Relaxed point defects in InF (Pbcm)

Each is one defect in a periodic cell, named by the atoms that it adds and removes. Nearby atoms may have rearranged, and its site needn't be the most stable one. Unless it was free, the lattice is the bulk crystal's, which may come from another functional.

One interstitial Ga atom (F32GaIn32, charge +3), relaxed in r2SCAN+rVV10:
65
Lattice="-5.9261 0 9.2827 5.9261 0 9.2827 -5.9261 10.9169 0" pbc="T T T"
In -1.635 2.681 1.12
In -1.166 4.953 2.781
F -3.417 4.697 3.313
F -2.368 2.006 3.356
F -2.172 7.703 3.505
F -3.688 10.316 3.467
In -4.417 8.102 3.63
In -7.294 10.822 3.594
Ga -0.717 6.794 4.671
In -4.425 5.486 5.732
In 1.314 0.074 5.768
F -2.321 0.578 5.781
In -1.429 2.794 5.829
F -3.685 3.275 5.824
F -2.168 5.869 5.825
In -7.303 8.257 5.811
F -3.422 8.922 5.977
In -1.156 8.648 6.536
F 2.31 4.883 7.995
In -7.27 5.396 8.049
In -4.58 8.123 8.034
In 4.259 0.036 8.135
F -2.374 2.13 8.111
In -4.6 2.668 8.12
In 1.255 2.72 8.099
F -8.22 7.595 8.116
F -9.606 10.295 8.084
In -7.363 10.891 8.133
F -3.643 4.854 8.199
In -1.356 5.321 8.198
F -2.27 7.535 8.166
F -3.813 10.41 8.247
F 3.682 2.145 8.253
F 3.672 0.575 10.299
F 2.141 3.239 10.306
In -4.458 5.489 10.368
F -8.191 6.074 10.425
In -7.285 8.285 10.409
F -9.567 8.745 10.363
In -4.609 0.006 10.497
In 1.253 0.007 10.483
F -2.378 0.564 10.481
In -1.432 2.717 10.471
F -3.673 3.324 10.492
F -2.298 6.031 10.471
In -1.354 8.243 10.521
In 1.352 5.511 10.562
F -3.626 8.758 10.555
In -4.435 8.163 12.689
F -2.314 2.12 12.798
In 1.333 2.63 12.806
In -4.521 2.709 12.788
F -3.634 4.921 12.843
In -1.375 5.383 12.753
F -2.282 7.582 12.765
F -3.662 10.274 12.807
In -7.36 10.808 12.758
In -1.359 2.803 14.969
F -3.658 3.36 15.04
F -3.634 8.709 15.018
F -2.276 6.051 15.096
In -4.529 10.915 15.078
F -2.392 0.708 15.222
In -4.416 5.468 15.162
In -4.451 8.133 17.497

One interstitial Ga atom (F32GaIn32, charge +1), relaxed in r2SCAN+rVV10:
65
Lattice="-5.9261 0 9.2827 5.9261 0 9.2827 -5.9261 10.9169 0" pbc="T T T"
In -1.458 2.568 0.988
In -1.269 4.804 2.863
F -3.538 4.763 3.373
F -2.366 7.744 3.371
F -2.33 2.099 3.481
F -3.652 10.341 3.474
In -4.565 8.185 3.59
In -7.274 10.895 3.557
Ga -0.962 6.824 4.641
In -4.567 5.459 5.7
In 1.36 0.095 5.844
F -2.27 0.601 5.816
In -1.4 2.804 5.804
F -3.649 3.301 5.798
In -7.301 8.237 5.825
F -2.372 5.908 5.917
F -3.538 8.879 5.901
In -1.269 8.845 6.42
F 2.308 4.872 8.049
F -2.3 2.15 8.11
F 3.459 2.212 8.088
In -4.541 2.766 8.089
In 1.233 2.752 8.131
In -7.283 5.363 8.055
In -1.36 5.443 8.112
F -8.202 7.545 8.097
In -4.563 8.16 8.097
F -9.587 10.292 8.092
In -7.336 10.875 8.137
F -3.598 4.935 8.2
F -2.263 7.647 8.165
F -3.662 10.387 8.199
In 4.469 0.16 8.292
In -1.417 2.774 10.425
F 2.263 3.253 10.357
In -4.484 5.552 10.383
F -8.191 6.002 10.405
In -7.288 8.203 10.443
F -9.524 8.709 10.357
In -4.691 10.893 10.439
F 3.461 0.514 10.474
F -2.302 0.584 10.457
F -3.668 3.347 10.459
In 1.365 5.481 10.473
F -2.275 6.1 10.472
In -1.356 8.279 10.504
F -3.617 8.77 10.51
In -10.47 10.878 10.473
In 1.359 2.629 12.731
In -1.374 5.404 12.733
In -7.33 10.839 12.749
F -2.278 2.125 12.753
In -4.515 2.645 12.752
F -3.625 4.867 12.768
F -2.257 7.615 12.773
In -4.45 8.23 12.762
F -3.598 10.363 12.828
In -1.356 2.747 15.002
F -3.606 3.277 15.013
In 1.419 0.08 15.096
F -2.332 0.624 15.089
In -4.452 5.413 15.085
F -2.258 6.03 15.08
F -3.627 8.771 15.069
In -4.485 8.091 17.464

One interstitial Ga atom (F32GaIn32, charge +2, atomic moments summing to 0.7 μB), loosely relaxed in r2SCAN+rVV10:
65
Lattice="-5.9261 0 9.2827 5.9261 0 9.2827 -5.9261 10.9169 0" pbc="T T T"
In -1.563 2.626 1.079
In -1.201 4.874 2.832
F -3.463 4.725 3.348
F -2.351 2.047 3.396
F -2.27 7.717 3.442
F -3.677 10.326 3.478
In -4.493 8.136 3.608
In -7.271 10.856 3.593
Ga -0.822 6.803 4.649
In -4.49 5.469 5.733
In 1.335 0.07 5.812
F -2.3 0.583 5.797
In -1.419 2.793 5.833
F -3.672 3.279 5.814
In -7.298 8.242 5.827
F -2.258 5.885 5.868
F -3.471 8.887 5.941
In -1.2 8.724 6.465
F 2.325 4.867 8.036
F -2.347 2.135 8.113
In -4.584 2.711 8.113
In 1.251 2.734 8.119
In -7.262 5.377 8.061
F -8.215 7.568 8.118
In -4.56 8.124 8.072
F -9.612 10.292 8.098
In -7.358 10.876 8.142
In 4.348 0.083 8.196
F 3.569 2.17 8.209
F -3.619 4.884 8.198
In -1.356 5.386 8.16
F -2.247 7.604 8.158
F -3.752 10.387 8.217
F 2.187 3.24 10.344
F 3.563 0.545 10.354
In -4.473 5.506 10.386
F -8.17 6.014 10.427
In -7.288 8.232 10.437
F -9.548 8.722 10.373
F -2.354 0.566 10.477
In -1.429 2.737 10.453
F -3.683 3.321 10.477
In 1.373 5.497 10.527
F -2.287 6.056 10.469
In -1.34 8.252 10.516
F -3.609 8.762 10.521
In -10.518 10.889 10.49
In -4.678 10.904 10.463
In -1.368 5.396 12.75
In -4.434 8.198 12.718
F -2.3 2.119 12.786
In 1.343 2.633 12.778
In -4.522 2.679 12.786
F -3.623 4.888 12.814
F -2.266 7.595 12.771
F -3.621 10.321 12.801
In -7.354 10.82 12.754
In -1.341 2.766 14.983
F -3.618 3.305 15.05
F -3.63 8.734 15.041
In 1.405 0.029 15.085
In -4.423 5.428 15.137
F -2.26 6.038 15.093
F -2.361 0.66 15.186
In -4.474 8.112 17.485

One interstitial Ga atom (F32GaIn32, charge +3), relaxed in HSE06:
65
Lattice="-5.9261 0 9.2827 5.9261 0 9.2827 -5.9261 10.9169 0" pbc="T T T"
In -1.646 2.671 1.139
In -1.154 4.974 2.751
F -2.383 1.996 3.334
F -3.424 4.695 3.284
F -2.183 7.733 3.525
F -3.689 10.333 3.479
In -4.436 8.133 3.637
In -7.289 10.825 3.595
Ga -0.736 6.798 4.664
In -4.446 5.476 5.723
In 1.299 0.082 5.786
F -2.321 0.566 5.776
In -1.42 2.806 5.811
F -3.682 3.285 5.808
F -2.184 5.866 5.795
In -7.298 8.24 5.812
F -3.434 8.915 5.998
In -1.145 8.632 6.559
F 2.305 4.898 7.985
In -4.602 8.121 8.021
In 4.263 0.029 8.131
F -2.375 2.129 8.102
In -4.603 2.673 8.113
In 1.214 2.74 8.114
In -7.26 5.391 8.056
F -8.226 7.604 8.119
F -9.599 10.309 8.076
In -7.359 10.907 8.116
F -3.645 4.879 8.204
In -1.342 5.33 8.187
F -2.262 7.536 8.154
F 3.748 2.132 8.275
F -3.803 10.429 8.265
F 3.738 0.567 10.289
F 2.141 3.201 10.289
F -9.569 8.75 10.346
In -4.45 5.474 10.365
F -8.188 6.073 10.433
In -7.268 8.282 10.408
In -4.605 0.019 10.5
F -2.374 0.556 10.485
In -1.426 2.699 10.483
F -3.665 3.323 10.489
F -2.298 6.007 10.463
In -1.333 8.233 10.519
In -4.707 10.897 10.477
In 1.33 5.512 10.576
F -3.623 8.743 10.573
In -4.43 8.162 12.689
F -2.32 2.126 12.803
In 1.313 2.628 12.805
In -4.525 2.72 12.787
F -3.624 4.922 12.834
In -1.373 5.386 12.758
F -2.283 7.579 12.767
F -3.665 10.267 12.807
In -7.355 10.797 12.784
In -1.356 2.794 14.976
F -3.667 3.367 15.039
F -3.621 8.71 15.022
F -2.281 6.035 15.094
In -4.53 10.908 15.082
F -2.403 0.717 15.248
In -4.421 5.464 15.167
In -4.446 8.154 17.498

One interstitial Ga atom (F32GaIn32, charge +2, atomic moments summing to 0.7 μB), relaxed in HSE06:
65
Lattice="-5.9261 0 9.2827 5.9261 0 9.2827 -5.9261 10.9169 0" pbc="T T T"
In -1.57 2.617 1.1
In -1.188 4.884 2.823
F -3.466 4.722 3.331
F -2.364 2.039 3.393
F -2.279 7.746 3.456
F -3.672 10.339 3.477
In -4.507 8.159 3.618
In -7.267 10.866 3.6
Ga -0.837 6.806 4.652
In -4.507 5.455 5.72
In 1.324 0.067 5.824
F -2.3 0.566 5.796
In -1.407 2.794 5.818
F -3.667 3.283 5.812
In -7.297 8.226 5.825
F -2.274 5.871 5.853
F -3.475 8.884 5.951
In -1.187 8.71 6.477
F 2.321 4.877 8.029
F -2.358 2.129 8.112
In -4.595 2.723 8.108
In 1.244 2.742 8.13
In -7.258 5.374 8.05
F -8.218 7.569 8.117
F -2.251 7.596 8.145
In -4.588 8.13 8.053
F -9.608 10.301 8.092
In -7.355 10.885 8.137
In 4.349 0.082 8.18
F 3.606 2.161 8.233
F -3.623 4.906 8.206
In -1.345 5.38 8.155
F -3.747 10.404 8.221
F 3.605 0.535 10.339
F 2.186 3.221 10.333
In -4.463 5.501 10.38
F -8.172 6.011 10.442
In -7.274 8.231 10.437
F -9.547 8.716 10.358
F -2.358 0.559 10.475
In -1.424 2.724 10.456
F -3.678 3.325 10.476
In 1.349 5.494 10.547
F -2.287 6.042 10.465
In -1.331 8.25 10.528
F -3.606 8.759 10.534
In -10.526 10.891 10.494
In -4.678 10.892 10.458
In -4.434 8.212 12.725
F -2.303 2.128 12.786
In 1.333 2.637 12.774
In -4.531 2.684 12.788
F -3.617 4.895 12.805
In -1.369 5.4 12.752
F -2.27 7.596 12.774
F -3.618 10.325 12.799
In -7.336 10.816 12.771
In -1.333 2.757 14.977
F -3.611 3.315 15.045
F -3.615 8.741 15.044
In 1.398 0.025 15.087
In -4.427 5.422 15.139
F -2.264 6.018 15.088
F -2.373 0.669 15.194
In -4.463 8.121 17.492

One interstitial Ga atom (F32GaIn32, charge +1), relaxed in HSE06:
65
Lattice="-5.9261 0 9.2827 5.9261 0 9.2827 -5.9261 10.9169 0" pbc="T T T"
In -1.455 2.557 0.992
In -1.257 4.825 2.847
F -3.54 4.766 3.363
F -2.382 7.767 3.394
F -2.345 2.088 3.482
F -3.65 10.353 3.472
In -4.585 8.21 3.596
In -7.269 10.903 3.556
Ga -0.978 6.828 4.639
In -4.587 5.441 5.693
F -2.267 0.579 5.817
In -1.388 2.794 5.788
F -3.646 3.303 5.8
In -7.299 8.23 5.821
In 1.349 0.089 5.854
F -2.385 5.896 5.893
F -3.539 8.873 5.908
In -1.258 8.82 6.442
F 2.309 4.892 8.038
F -2.303 2.146 8.111
F 3.454 2.212 8.096
In -4.549 2.773 8.083
In 1.228 2.773 8.143
In -7.278 5.367 8.052
In -1.344 5.438 8.102
F -8.2 7.55 8.1
F -2.257 7.645 8.146
In -4.578 8.166 8.083
F -9.589 10.303 8.091
In -7.335 10.884 8.131
F -3.591 4.949 8.212
F -3.661 10.403 8.2
In 4.476 0.168 8.283
F -9.514 8.701 10.342
In -1.416 2.755 10.427
F 2.263 3.246 10.351
In -4.477 5.547 10.376
F -8.184 5.996 10.428
In -4.696 10.879 10.427
F 3.46 0.509 10.466
F -2.301 0.572 10.458
F -3.669 3.343 10.462
In 1.35 5.48 10.489
F -2.273 6.087 10.469
In -7.27 8.202 10.453
In -1.348 8.27 10.503
F -3.614 8.765 10.518
In -10.475 10.874 10.482
In 1.345 2.637 12.721
In -1.375 5.405 12.737
F -2.275 2.132 12.754
In -4.516 2.652 12.76
F -3.62 4.883 12.762
F -2.257 7.619 12.771
In -4.454 8.238 12.766
F -3.596 10.361 12.832
In -7.317 10.841 12.767
In -1.345 2.735 15
F -3.594 3.293 15.004
In 1.415 0.074 15.095
F -2.341 0.627 15.092
In -4.457 5.411 15.081
F -2.257 6.014 15.082
F -3.619 8.768 15.071
In -4.478 8.097 17.474
